Relaxed crystal structures

CaLu2ZrN4 (Fmm2), relaxed in r2SCAN:
{"group": "Fmm2", "cell": {"a": 6.699, "b": 9.494, "c": 6.698}, "sites": [["Ca", "4a", 0, 0, 0], ["Lu", "8b", 0.25, 0.25, 0.2516], ["Zr", "4a", 0, 0, 0.4854], ["N", "8c", 0, 0.2322, 0.5077], ["N", "8d", 0.2385, 0, 0.2651]]}

CaLu2ZrN4 (Cmmm), relaxed in r2SCAN:
{"group": "Cmmm", "cell": {"a": 9.468, "b": 6.735, "c": 3.33}, "sites": [["Ca", "2a", 0, 0, 0], ["Zr", "2b", 0.5, 0, 0], ["Lu", "4f", 0.25, 0.25, 0.5], ["N", "4g", 0.261, 0, 0], ["N", "4j", 0, 0.2729, 0.5]]}

CaLu2ZrN4 (Cmmm), relaxed in r2SCANh:
{"group": "Cmmm", "cell": {"a": 9.468, "b": 6.734, "c": 3.329}, "sites": [["Ca", "2a", 0, 0, 0], ["Zr", "2b", 0.5, 0, 0], ["Lu", "4f", 0.25, 0.25, 0.5], ["N", "4g", 0.2613, 0, 0], ["N", "4j", 0, 0.2733, 0.5]]}

Zr4CuN2 (I4/mmm), relaxed in r2SCAN:
{"group": "I4/mmm", "cell": {"a": 3.248, "c": 20.333}, "sites": [["Cu", "2a", 0, 0, 0], ["Zr", "4e", 0, 0, 0.4177], ["Zr", "4e", 0, 0, 0.1972], ["N", "4e", 0, 0, 0.3085]]}

ZnZrN2 (I41/amd), relaxed in r2SCAN:
{"group": "I4_1/amd", "origin": 2, "cell": {"a": 4.38, "c": 9.671}, "sites": [["Zn", "4a", 0, 0.75, 0.125], ["Zr", "4b", 0, 0.25, 0.375], ["N", "8e", 0, 0.25, 0.1442]]}
